Relaxed surfaces of Nb2CSe2 (P63mc)

Miller indices refer to the conventional cell with roughly a = 3.3 Å, c = 18.1 Å. A slab's termination, or an adsorbate's site, needn't be the most stable one. Unless it was free, the lattice is the bulk crystal's, which may come from another functional.

A (0001) slab (2 C, 4 Nb and 4 Se atoms), relaxed in r2SCAN+rVV10 with the first 4 atoms held:
10
Lattice="3.3161 0 0 -1.658 2.8718 0 0 0 29.7829" pbc="T T F"
Nb 1.658 0.957 11.517
Se 0 0 13.293
Se 1.658 0.957 16.49
Nb 0 0 18.267
Se 0 1.915 7.389
Nb 0 0 9.168
C 0 1.915 10.392
C 1.658 0.957 19.491
Nb 0 1.915 20.614
Se 0 0 22.391
